Relaxed crystal structures

Ho2Sc3Se2S4 (C2/m), relaxed in revTPSS:
{"group": "C2/m", "cell": {"a": 6.525, "b": 11.327, "c": 6.571, "beta": 108.03}, "sites": [["Ho", "4g", 0, 0.1733, 0], ["Sc", "2c", 0, 0, 0.5], ["Sc", "4h", 0, 0.3281, 0.5], ["Se", "4i", 0.2683, 0, 0.2465], ["S", "8j", 0.2551, 0.3361, 0.2648]]}
